Relaxed structures from a DFT study of interstitial H in amorphous InGaZnO4

They can include metastable forms and reference structures, such as a clean host or a free molecule. Learned potentials proposed many of the starting structures, and made any amorphous part.

A periodic cell (24 Ga, 1 H, 24 In, 96 O and 24 Zn atoms, charge +1), relaxed in r2SCAN:
169
Lattice="12.855 0 0 0 12.855 0 0 0 12.855" pbc="T T T"
O 5.585 7.469 0.18
O 8.309 7.549 0.332
In 2.805 7.925 0.444
O 11.089 8.558 0.373
O 0.79 7.697 0.488
O 2.961 9.987 0.582
Zn 4.726 10.808 0.878
In 7.927 11.615 0.903
O 0.857 4.027 0.991
Ga 5.809 0.765 1.133
Zn 7.965 3.293 1.121
Ga 6.727 8.665 1.104
Zn 11.191 10.409 1.141
O 0.164 10.948 1.054
In 5.247 5.779 1.408
Zn 0.683 0.48 1.482
Ga 10.28 1.024 1.474
In 11.703 4.031 1.485
Zn 9.907 7.295 1.47
Zn 2.481 3.089 1.6
O 4.349 1.734 1.824
O 9.877 2.861 1.775
O 11.199 5.965 1.899
Zn 12.776 7.038 2.018
O 8.037 9.76 1.964
O 7.003 1.874 2.145
O 6.772 4.534 2.076
O 3.521 6.92 2.076
O 6.115 12.03 2.054
O 2.232 12.231 2.084
O 5.359 9.432 2.238
O 11.809 0.547 2.332
O 9.071 12.771 2.355
O 3.817 4.296 2.603
H 9.397 5.216 2.77
In 1.33 10.506 2.78
O 1.573 1.86 2.903
O 10.58 10.504 3.028
In 5.542 3.047 3.131
O 6.207 6.914 3.052
In 3.261 0.663 3.321
O 9.786 7.831 3.344
O 0.304 8.537 3.259
Ga 2.991 5.689 3.385
Ga 9.072 9.497 3.426
O 1.188 6.043 3.543
Zn 4.654 8.133 3.533
Zn 7.916 0.843 3.619
O 11.857 3.706 3.625
O 9.031 5.021 3.646
In 6.126 10.811 3.739
O 2.751 9.345 3.792
Zn 10.984 12.318 3.837
Ga 7.152 5.579 3.891
Zn 10.017 2.966 3.98
Zn 11.755 9.419 4.196
In 0.119 1.884 4.417
Ga 1.716 7.889 4.365
O 12.814 11.176 4.364
O 4.285 12.011 4.421
O 4.387 2.005 4.621
Ga 0.074 4.91 4.556
O 10.986 1.289 4.74
O 8.382 2.348 4.733
O 6.241 4.238 4.834
O 3.424 6.894 4.761
O 7.948 9.863 4.816
In 9.998 6.519 4.933
O 6.949 12.53 4.927
O 5.303 9.367 5.092
Zn 3.608 10.371 5.229
O 1.06 3.596 5.356
O 11.979 6.174 5.421
O 7.868 6.636 5.444
In 5.201 0.462 5.837
O 10.914 8.807 5.814
O 0.888 0.629 5.928
Zn 4.699 3.616 5.877
O 10.012 11.817 5.887
Ga 0.583 11.712 6.016
O 1.302 8.087 6.142
Zn 8.118 11.489 6.063
In 6.915 8.475 6.157
O 2.207 10.962 6.408
Zn 10.427 0.885 6.549
O 9.771 5.053 6.537
In 7.647 2.798 6.564
O 3.442 4.735 6.652
Zn 12.371 7.705 6.67
Ga 10.716 10.382 6.79
In 3.838 6.789 6.92
O 5.638 2.257 6.997
Ga 1.867 3.841 7.02
Ga 8.173 5.742 7.171
O 5.87 6.988 7.242
Ga 1.995 9.382 7.263
O 8.627 1.1 7.397
O 12.387 10.9 7.367
O 3.835 9.043 7.488
O 7.116 10.328 7.455
Zn 11.453 5.199 7.555
O 11.744 1.765 7.666
O 4.586 12.644 7.685
O 0.57 4.855 7.807
Zn 0.781 1.141 7.877
O 2.396 2.294 7.872
O 7.482 4.266 8.066
O 8.345 7.322 8.092
In 5.086 10.695 8.215
O 11.662 7.047 8.267
O 9.785 9.987 8.301
In 4.307 1.859 8.616
O 2.812 6.797 8.725
O 1.237 9.163 8.866
Zn 6.643 7.219 9.047
In 10.051 7.981 9.122
Ga 8.214 10.629 9.124
Ga 8.548 1.061 9.214
Ga 11.405 2.637 9.214
O 0.985 12.53 9.245
O 11.181 4.452 9.378
In 1.115 5.936 9.483
In 12.647 10.511 9.577
Zn 2.733 12.027 9.715
O 6.901 1.661 9.827
In 3.121 8.591 9.809
O 6.473 11.232 9.818
O 4.737 3.471 9.945
O 3.821 10.536 9.904
O 8.948 12.235 9.948
O 9.808 2.117 9.986
In 6.811 3.802 10.132
O 5.347 8.168 10.118
O 0.044 2.135 10.179
O 4.018 0.66 10.329
O 8.195 9.156 10.312
O 6.644 5.892 10.566
O 11.257 9.067 10.555
O 1.912 4.459 10.754
O 11.791 12.024 10.832
Ga 11.154 5.465 10.913
O 9.742 6.65 10.93
In 6.016 0.043 10.969
Ga 0.278 0.438 10.966
O 12.653 6.553 10.992
Zn 6.265 9.594 10.983
Ga 3.58 3.95 11.302
Ga 5.059 6.717 11.397
O 3.231 7.278 11.421
O 0.867 9.645 11.358
Ga 10.107 12.352 11.425
O 1.916 12.35 11.718
Zn 9.748 2.806 11.8
In 0.629 3.26 11.907
Zn 8.146 5.997 11.893
Ga 12.55 8.242 11.897
In 9.495 8.923 11.909
O 8.111 3.941 12.04
Ga 3.234 0.763 12.084
O 11.306 4.046 12.157
O 4.628 5.064 12.323
O 2.905 2.535 12.4
O 10.051 0.983 12.507
O 7.161 0.447 12.644
O 0.273 1.302 12.647
Ga 1.499 10.778 12.636
O 6.493 10.184 12.742
O 9.679 10.989 12.656
O 4.623 12.637 12.745

A periodic cell (24 Ga, 1 H, 24 In, 96 O and 24 Zn atoms, charge +1), relaxed in HSE06:
169
Lattice="12.855 0 0 0 12.855 0 0 0 12.855" pbc="T T T"
O 5.639 7.438 0.19
O 8.331 7.559 0.3
In 2.772 7.915 0.43
O 11.091 8.57 0.362
O 0.775 7.66 0.471
O 2.974 9.964 0.561
Zn 4.734 10.789 0.863
In 7.926 11.615 0.896
O 0.83 3.993 0.993
Ga 5.804 0.749 1.145
Zn 7.946 3.293 1.122
Ga 6.75 8.686 1.056
Zn 11.188 10.425 1.138
O 0.178 10.915 1.072
In 5.25 5.782 1.423
Zn 0.665 0.481 1.497
Ga 10.25 1.02 1.456
In 11.686 4.044 1.483
Zn 9.912 7.312 1.467
Zn 2.458 3.087 1.622
O 4.341 1.715 1.84
O 9.878 2.86 1.766
O 11.193 5.968 1.897
O 8.079 9.749 1.907
O 3.517 6.924 2.05
Zn 12.775 7.042 2.026
O 6.748 4.518 2.086
O 6.115 12.011 2.051
O 2.215 12.225 2.102
O 6.976 1.875 2.154
O 5.405 9.419 2.234
O 11.77 0.492 2.277
O 9.037 12.781 2.337
O 3.797 4.298 2.618
H 9.357 5.216 2.775
In 1.312 10.515 2.804
O 1.562 1.845 2.936
O 10.568 10.506 3.028
In 5.513 3.043 3.125
O 6.135 6.842 3.125
In 3.255 0.655 3.318
O 9.761 7.831 3.348
O 0.3 8.543 3.269
Ga 2.988 5.714 3.371
Ga 9.059 9.501 3.408
O 1.186 6.047 3.533
Zn 4.648 8.14 3.52
Zn 7.9 0.848 3.622
O 11.869 3.707 3.618
O 9.009 5.024 3.652
In 6.102 10.819 3.741
O 2.736 9.349 3.78
Zn 11.017 12.32 3.827
Ga 7.133 5.548 3.932
Zn 10.043 2.944 3.977
Zn 11.743 9.428 4.189
Ga 1.704 7.9 4.376
O 12.81 11.184 4.379
O 4.274 12.016 4.418
In 0.153 1.909 4.475
Ga 0.063 4.928 4.54
O 4.378 1.994 4.621
O 11.04 1.281 4.734
O 8.429 2.317 4.763
O 6.261 4.174 4.85
O 3.394 6.904 4.76
O 7.916 9.861 4.782
In 9.988 6.512 4.919
O 6.924 12.531 4.932
O 5.291 9.375 5.079
Zn 3.592 10.373 5.217
O 1.036 3.631 5.385
O 11.972 6.206 5.376
O 7.867 6.627 5.467
In 5.183 0.461 5.834
O 10.909 8.842 5.808
Zn 4.691 3.601 5.882
O 9.996 11.824 5.906
O 0.901 0.621 5.95
Zn 8.107 11.472 6.042
Ga 0.577 11.711 6.034
In 6.89 8.472 6.133
O 1.294 8.105 6.152
O 2.194 10.949 6.399
Zn 10.42 0.901 6.541
O 9.806 5.072 6.531
In 7.622 2.786 6.553
O 3.444 4.746 6.643
Zn 12.349 7.719 6.648
Ga 10.716 10.397 6.801
In 3.825 6.796 6.906
O 5.623 2.242 7.008
Ga 1.87 3.871 7.034
Ga 8.22 5.731 7.184
O 5.839 7.018 7.22
Ga 1.999 9.385 7.277
O 8.63 1.134 7.407
O 7.102 10.314 7.446
O 12.382 10.907 7.389
O 3.839 9.059 7.487
Zn 11.47 5.228 7.581
O 11.752 1.769 7.666
O 4.577 12.64 7.672
O 0.598 4.894 7.839
Zn 0.791 1.142 7.893
O 2.399 2.321 7.879
O 7.49 4.258 8.047
O 8.332 7.291 8.126
O 11.618 7.082 8.239
In 5.096 10.71 8.205
O 9.763 9.98 8.286
In 4.29 1.855 8.621
O 2.824 6.812 8.717
O 1.284 9.209 8.899
Zn 6.607 7.176 9.023
In 10.031 7.991 9.122
Ga 8.219 10.64 9.119
Ga 8.56 1.073 9.216
Ga 11.414 2.634 9.212
O 1.008 12.532 9.261
O 11.19 4.445 9.375
In 1.179 5.92 9.523
In 12.656 10.507 9.596
Zn 2.75 12.005 9.745
O 6.923 1.666 9.85
In 3.171 8.589 9.794
O 6.486 11.261 9.802
O 3.863 10.525 9.9
O 8.964 12.245 9.932
O 9.823 2.121 9.982
O 4.742 3.449 9.964
In 6.811 3.793 10.124
O 5.366 8.151 10.133
O 0.043 2.133 10.19
O 4.033 0.658 10.332
O 8.212 9.186 10.321
O 11.251 9.07 10.543
O 6.632 5.865 10.558
O 1.929 4.445 10.79
O 11.796 12.031 10.821
Ga 11.175 5.469 10.895
O 9.761 6.644 10.914
In 6.025 0.053 10.972
Ga 0.293 0.43 10.961
O 12.667 6.564 10.957
Zn 6.28 9.61 10.95
Ga 3.599 3.932 11.33
Ga 5.073 6.713 11.416
O 3.252 7.297 11.421
O 0.837 9.657 11.381
Ga 10.113 12.362 11.412
O 1.936 12.332 11.725
Zn 9.755 2.82 11.789
In 0.628 3.245 11.915
Zn 8.158 6 11.861
Ga 12.541 8.242 11.89
In 9.507 8.943 11.905
O 8.109 3.938 12.035
Ga 3.238 0.757 12.087
O 11.321 4.059 12.151
O 4.622 5.071 12.34
O 2.925 2.523 12.416
O 10.045 0.991 12.49
O 0.322 1.286 12.635
O 9.681 11.005 12.644
O 7.15 0.433 12.652
O 6.487 10.191 12.72
Ga 1.506 10.772 12.652
O 4.629 12.642 12.745

A periodic cell (24 Ga, 24 In, 96 O and 24 Zn atoms), relaxed in r2SCAN:
168
Lattice="12.855 0 0 0 12.855 0 0 0 12.855" pbc="T T T"
O 5.515 7.497 0.159
O 8.317 7.507 0.388
In 2.915 7.973 0.439
O 11.127 8.511 0.378
O 0.887 7.772 0.46
O 3.015 10.028 0.531
Zn 4.781 10.808 0.877
In 7.939 11.55 0.939
O 0.814 4.033 1
Ga 5.853 0.762 1.143
O 0.179 10.951 1.063
Zn 8.007 3.356 1.176
Zn 11.222 10.343 1.163
In 5.18 5.763 1.339
Ga 6.71 8.537 1.268
Zn 0.687 0.475 1.492
Ga 10.295 1.01 1.502
In 11.651 4.074 1.512
Zn 9.875 7.173 1.547
Zn 2.423 3.093 1.602
O 9.88 2.838 1.734
O 4.361 1.708 1.814
O 11.324 6.025 1.905
O 6.679 4.527 1.96
Zn 12.844 7.113 1.963
O 3.533 6.923 2.1
O 7.964 9.745 2.11
O 6.132 12.027 2.067
O 2.242 12.231 2.097
O 7.021 1.889 2.154
O 5.3 9.444 2.263
O 11.828 0.566 2.39
O 9.081 12.76 2.383
O 3.756 4.288 2.546
O 6.359 7.033 2.846
In 1.333 10.526 2.817
O 1.56 1.852 2.906
O 10.581 10.504 3.028
In 5.512 3.061 3.094
In 3.266 0.67 3.333
O 0.335 8.565 3.253
Ga 3.014 5.678 3.415
O 9.897 7.84 3.385
O 8.952 4.954 3.471
Ga 9.108 9.463 3.489
Zn 7.918 0.854 3.635
O 11.817 3.744 3.636
O 1.221 6.07 3.594
Zn 4.688 8.115 3.552
Ga 7.207 5.581 3.724
In 6.171 10.785 3.74
O 2.763 9.359 3.822
Zn 9.829 3.132 3.936
Zn 10.92 12.328 3.863
Zn 11.757 9.4 4.19
In 0.019 1.894 4.358
Ga 1.738 7.895 4.367
O 12.804 11.19 4.37
O 4.307 12.013 4.433
O 4.397 2.008 4.62
O 6.026 4.446 4.64
Ga 0.082 4.918 4.551
O 10.855 1.375 4.712
In 9.968 6.242 4.726
O 8.214 2.4 4.755
O 3.484 6.902 4.764
O 8.013 9.853 4.893
O 6.98 12.5 4.93
O 5.355 9.346 5.1
Zn 3.654 10.368 5.249
O 1.06 3.58 5.319
O 11.919 6.131 5.429
O 7.888 6.626 5.404
In 5.249 0.48 5.819
O 0.808 0.664 5.904
Zn 4.753 3.651 5.859
O 10.976 8.903 5.851
O 10.03 11.859 5.887
Ga 0.585 11.736 6.009
O 1.289 8.061 6.137
Zn 8.139 11.486 6.1
In 6.979 8.454 6.172
O 2.202 10.965 6.393
Zn 10.45 0.918 6.542
O 9.731 4.912 6.511
O 3.448 4.729 6.648
Zn 12.321 7.695 6.62
In 7.728 2.78 6.674
Ga 10.747 10.444 6.816
In 3.871 6.78 6.928
O 5.674 2.287 6.985
Ga 1.872 3.822 6.981
Ga 8.183 5.745 7.117
Ga 1.984 9.374 7.235
O 5.902 6.987 7.263
O 8.658 1.06 7.449
O 12.394 11.001 7.409
Zn 11.428 5.179 7.51
O 3.831 9.047 7.461
O 7.132 10.328 7.492
O 11.738 1.791 7.684
O 4.649 12.652 7.675
O 2.404 2.279 7.849
O 0.56 4.82 7.771
Zn 0.769 1.151 7.866
O 7.481 4.3 8.092
O 8.389 7.314 8.067
In 5.104 10.691 8.231
O 11.686 7.016 8.258
O 9.801 10.015 8.317
In 4.322 1.853 8.592
O 2.792 6.801 8.707
O 1.224 9.172 8.842
Zn 6.701 7.233 9.059
In 10.088 7.993 9.106
Ga 11.401 2.661 9.232
Ga 8.22 10.615 9.158
Ga 8.573 1.041 9.27
O 0.991 12.572 9.265
O 11.193 4.478 9.377
In 1.07 5.936 9.433
In 12.658 10.534 9.58
Zn 2.732 12.051 9.733
O 6.916 1.659 9.843
In 3.104 8.6 9.787
O 4.737 3.471 9.921
O 3.8 10.546 9.877
O 6.476 11.201 9.866
O 9.806 2.144 10.008
O 8.951 12.217 10.002
In 6.812 3.812 10.149
O 5.365 8.193 10.093
O 0.027 2.151 10.205
O 4.034 0.67 10.325
O 8.22 9.127 10.328
O 6.658 5.911 10.576
O 11.274 9.067 10.553
O 1.877 4.462 10.725
O 11.799 12.027 10.849
Ga 11.152 5.479 10.921
O 9.738 6.664 10.939
In 6.035 0.038 10.983
Ga 0.278 0.453 10.988
O 12.661 6.559 10.996
Zn 6.303 9.558 11.05
Ga 3.548 3.95 11.255
O 0.879 9.683 11.34
Ga 5.053 6.734 11.355
O 3.229 7.298 11.394
Ga 10.117 12.304 11.475
O 1.927 12.376 11.736
Zn 9.75 2.784 11.843
In 0.604 3.279 11.924
Zn 8.152 5.977 11.922
Ga 12.586 8.255 11.893
In 9.515 8.85 11.935
O 8.116 3.94 12.031
Ga 3.259 0.78 12.091
O 11.284 4.066 12.167
O 4.601 5.072 12.255
O 2.895 2.549 12.388
O 10.078 0.951 12.53
Ga 1.516 10.789 12.643
O 7.201 0.394 12.658
O 0.262 1.309 12.668
O 9.691 10.931 12.692
O 4.654 12.65 12.737
O 6.543 10.107 12.815

A periodic cell (24 Ga, 1 H, 24 In, 96 O and 24 Zn atoms, charge -1), relaxed in r2SCAN:
169
Lattice="12.855 0 0 0 12.855 0 0 0 12.855" pbc="T T T"
O 5.363 7.587 0.215
O 0.93 7.726 0.364
O 8.163 7.705 0.422
O 11.296 8.498 0.368
In 2.956 7.951 0.457
O 2.992 10.027 0.596
O 9.48 5.247 0.754
Zn 4.759 10.899 0.907
O 0.643 4.088 1.011
O 0.226 10.975 1.031
In 7.998 11.58 0.964
Ga 5.979 0.836 1.133
Zn 11.275 10.347 1.146
Zn 8.198 3.637 1.214
Ga 6.663 8.65 1.247
In 11.416 4.378 1.401
In 5.161 5.815 1.387
Zn 0.729 0.475 1.483
Ga 10.386 1.023 1.532
Zn 2.254 3.282 1.7
Zn 12.511 7.428 1.721
O 4.481 1.736 1.799
O 9.962 2.796 1.821
Zn 9.18 6.712 1.875
O 6.675 4.605 1.999
O 7.141 1.986 2.125
H 11.678 6.141 2.146
O 6.202 12.109 2.082
O 2.317 12.274 2.058
O 3.514 6.932 2.184
O 5.266 9.521 2.277
O 7.891 9.858 2.265
O 9.167 12.763 2.435
O 11.902 0.528 2.451
O 3.735 4.288 2.604
In 1.44 10.533 2.744
O 1.592 1.878 2.899
O 6.377 7.101 2.87
O 10.631 10.448 3.02
In 5.577 3.091 3.072
O 0.364 8.57 3.152
In 3.342 0.726 3.277
O 9.848 7.737 3.332
O 11.774 3.875 3.548
O 8.937 5.095 3.519
Ga 9.162 9.417 3.501
Zn 7.96 0.93 3.614
Ga 3.107 5.682 3.565
Zn 4.711 8.178 3.577
In 6.276 10.812 3.717
Ga 7.154 5.648 3.803
O 1.327 6.057 3.809
O 2.785 9.362 3.839
Zn 9.863 3.16 3.91
Zn 10.859 12.324 3.853
Zn 11.887 9.463 4.199
In 12.851 1.894 4.293
Ga 1.735 7.888 4.315
O 0.073 11.168 4.33
O 4.353 12.056 4.405
O 4.459 2.022 4.601
Ga 0.055 4.932 4.552
O 10.845 1.434 4.703
O 8.219 2.492 4.745
O 5.982 4.498 4.66
O 3.616 6.972 4.824
In 9.911 6.315 4.907
O 7.054 12.526 4.921
O 8.153 9.821 4.979
O 5.431 9.433 5.121
Zn 3.701 10.422 5.216
O 0.953 3.543 5.344
O 7.828 6.692 5.433
O 11.876 6.08 5.524
In 5.307 0.491 5.806
O 10.995 8.882 5.779
O 10.103 11.877 5.849
O 0.793 0.659 5.871
Zn 4.74 3.612 5.858
Ga 0.653 11.726 5.981
O 1.27 8.127 6.076
Zn 8.199 11.504 6.094
In 7.001 8.52 6.247
O 2.279 10.985 6.418
Zn 10.499 0.941 6.534
O 3.401 4.731 6.538
O 9.577 4.935 6.581
Zn 12.357 7.702 6.639
In 7.793 2.845 6.69
Ga 10.772 10.421 6.77
In 3.955 6.745 6.942
O 5.717 2.298 6.976
Ga 1.846 3.81 6.959
Ga 8.002 5.806 7.173
Ga 2.053 9.361 7.202
O 5.988 6.931 7.337
O 8.7 1.088 7.432
O 12.435 10.955 7.352
Zn 11.388 5.198 7.518
O 3.893 9.019 7.474
O 7.162 10.374 7.513
O 11.783 1.792 7.678
O 4.694 12.668 7.668
Zn 0.808 1.147 7.831
O 2.449 2.279 7.818
O 0.574 4.82 7.808
O 7.401 4.314 8.139
O 8.381 7.385 8.08
O 11.604 7.041 8.215
In 5.127 10.71 8.245
O 9.827 10.043 8.285
In 4.376 1.859 8.598
O 2.869 6.777 8.703
O 1.255 9.133 8.792
In 10.081 8.038 9.137
Ga 11.435 2.639 9.236
Zn 6.776 7.263 9.187
Ga 8.256 10.623 9.182
O 1.009 12.556 9.238
Ga 8.58 1.025 9.257
O 11.115 4.446 9.32
In 1.187 5.881 9.466
In 12.705 10.537 9.526
Zn 2.761 12.086 9.739
O 6.897 1.611 9.778
In 3.129 8.603 9.784
O 3.8 10.558 9.859
O 6.495 11.189 9.887
O 9.882 2.025 10.017
O 4.728 3.478 9.959
O 8.973 12.207 10.015
O 5.399 8.227 10.142
O 0.081 2.144 10.19
In 6.796 3.812 10.176
O 4.046 0.696 10.342
O 8.3 9.153 10.372
O 11.327 9.086 10.547
O 6.707 5.944 10.691
O 1.899 4.432 10.787
O 11.83 12.007 10.833
Ga 11.158 5.464 10.856
O 12.676 6.545 10.911
O 9.768 6.69 10.931
In 6.057 0.037 10.99
Ga 0.299 0.446 10.97
Zn 6.375 9.57 11.093
Ga 3.566 3.937 11.331
O 0.97 9.697 11.266
Ga 5.078 6.75 11.397
O 3.232 7.287 11.376
Ga 10.154 12.279 11.486
O 1.969 12.389 11.723
Zn 9.728 2.723 11.826
Ga 12.663 8.263 11.783
O 8.053 3.748 11.879
In 0.578 3.256 11.963
O 11.335 4.009 12.042
Zn 8.329 5.809 12.035
In 9.567 8.743 12.037
Ga 3.284 0.808 12.13
O 4.604 5.091 12.311
O 2.878 2.56 12.461
O 7.268 0.386 12.636
O 10.131 0.911 12.566
Ga 1.549 10.791 12.6
O 0.263 1.273 12.662
O 9.731 10.893 12.717
O 4.697 12.682 12.744
O 6.531 10.19 12.845

A periodic cell (24 Ga, 1 H, 24 In, 96 O and 24 Zn atoms, charge -1), relaxed in HSE06:
169
Lattice="12.855 0 0 0 12.855 0 0 0 12.855" pbc="T T T"
O 5.422 7.571 0.211
O 0.928 7.715 0.357
O 8.18 7.742 0.425
In 2.942 7.947 0.438
O 11.299 8.514 0.358
O 3.028 10.011 0.538
O 9.456 5.236 0.765
Zn 4.762 10.895 0.886
O 0.633 4.063 1.015
O 0.24 10.934 1.042
In 7.995 11.6 0.959
Ga 5.961 0.823 1.146
Zn 11.266 10.367 1.143
Zn 8.197 3.64 1.248
Ga 6.679 8.714 1.164
In 11.411 4.372 1.402
In 5.21 5.833 1.398
Zn 0.705 0.482 1.488
Ga 10.352 1.014 1.519
Zn 2.244 3.272 1.718
Zn 12.507 7.452 1.721
O 4.457 1.715 1.811
O 9.964 2.792 1.823
Zn 9.145 6.709 1.87
O 6.65 4.561 2.016
H 11.655 6.136 2.118
O 3.532 6.924 2.132
O 6.17 12.08 2.065
O 2.286 12.26 2.067
O 7.102 1.961 2.163
O 7.884 9.88 2.246
O 5.293 9.484 2.251
O 11.86 0.469 2.382
O 9.133 12.767 2.421
O 3.722 4.282 2.637
In 1.391 10.552 2.78
O 1.578 1.863 2.925
O 6.333 6.996 2.978
O 10.607 10.447 3.017
In 5.538 3.071 3.071
O 0.335 8.587 3.172
In 3.326 0.702 3.268
O 9.805 7.733 3.333
O 11.792 3.882 3.548
O 8.934 5.071 3.543
Ga 3.08 5.716 3.507
Ga 9.139 9.418 3.485
Zn 7.939 0.91 3.63
Zn 4.732 8.153 3.565
In 6.255 10.798 3.698
O 1.312 6.086 3.755
O 2.755 9.362 3.805
Zn 9.91 3.138 3.921
Ga 7.157 5.582 3.879
Zn 10.906 12.327 3.851
Zn 11.854 9.481 4.202
Ga 1.713 7.902 4.321
O 0.031 11.204 4.349
In 0.054 1.925 4.363
O 4.323 12.041 4.388
Ga 0.057 4.966 4.526
O 4.424 1.993 4.603
O 10.937 1.405 4.7
O 6.084 4.34 4.726
O 8.334 2.409 4.799
O 3.577 6.971 4.801
In 9.933 6.309 4.882
O 7.003 12.506 4.928
O 8.119 9.792 4.96
O 5.42 9.423 5.089
Zn 3.682 10.397 5.191
O 0.955 3.601 5.364
O 11.907 6.158 5.451
O 7.858 6.638 5.5
In 5.248 0.459 5.801
O 10.99 8.927 5.792
O 0.839 0.667 5.899
Zn 4.698 3.591 5.851
O 10.067 11.884 5.863
Ga 0.636 11.743 5.999
O 1.278 8.137 6.089
Zn 8.17 11.471 6.075
In 6.975 8.488 6.218
O 2.251 10.975 6.377
Zn 10.469 0.969 6.524
O 3.413 4.749 6.562
O 9.723 4.961 6.573
Zn 12.34 7.733 6.627
In 7.695 2.789 6.661
Ga 10.764 10.452 6.787
In 3.913 6.778 6.915
O 5.66 2.265 6.986
Ga 1.853 3.849 6.978
Ga 8.179 5.755 7.206
Ga 2.043 9.383 7.213
O 5.911 7.019 7.309
O 8.686 1.109 7.444
O 12.423 10.985 7.377
Zn 11.458 5.232 7.548
O 3.88 9.061 7.46
O 7.146 10.344 7.511
O 11.782 1.805 7.674
O 4.66 12.652 7.659
O 2.439 2.314 7.834
O 0.608 4.865 7.843
Zn 0.806 1.159 7.857
O 7.448 4.287 8.097
O 8.376 7.323 8.14
O 11.583 7.086 8.206
In 5.137 10.715 8.238
O 9.805 10.037 8.276
In 4.341 1.857 8.609
O 2.864 6.811 8.692
O 1.288 9.19 8.819
Zn 6.701 7.192 9.126
In 10.066 8.052 9.145
Ga 11.439 2.649 9.231
Ga 8.259 10.634 9.178
Ga 8.591 1.035 9.259
O 11.135 4.455 9.335
O 1.026 12.563 9.255
In 1.242 5.885 9.512
In 12.708 10.545 9.549
O 6.913 1.612 9.793
In 3.17 8.609 9.772
Zn 2.772 12.065 9.762
O 3.835 10.55 9.86
O 6.508 11.219 9.87
O 9.892 2.037 10.007
O 4.738 3.462 9.974
O 8.986 12.217 10.004
O 5.411 8.211 10.148
O 0.076 2.153 10.196
In 6.804 3.797 10.155
O 4.057 0.692 10.337
O 8.325 9.184 10.384
O 11.324 9.093 10.54
O 6.69 5.909 10.663
O 1.921 4.43 10.816
O 11.832 12.023 10.829
Ga 11.185 5.481 10.855
O 12.695 6.565 10.895
O 9.791 6.699 10.947
In 6.066 0.046 10.993
Ga 0.308 0.451 10.965
Zn 6.399 9.576 11.049
O 0.944 9.717 11.287
Ga 3.592 3.933 11.357
Ga 5.095 6.744 11.405
O 3.253 7.3 11.37
Ga 10.156 12.287 11.478
O 1.981 12.383 11.731
Zn 9.739 2.738 11.811
Ga 12.662 8.276 11.784
O 8.058 3.75 11.85
In 0.582 3.258 11.966
Zn 8.354 5.783 12.001
In 9.581 8.757 12.033
Ga 3.286 0.81 12.119
O 11.35 4.033 12.052
O 4.605 5.106 12.333
O 2.9 2.557 12.464
O 7.253 0.391 12.649
O 10.12 0.92 12.552
O 0.306 1.279 12.646
Ga 1.563 10.79 12.616
O 9.727 10.911 12.714
O 4.702 12.701 12.732
O 6.535 10.222 12.803
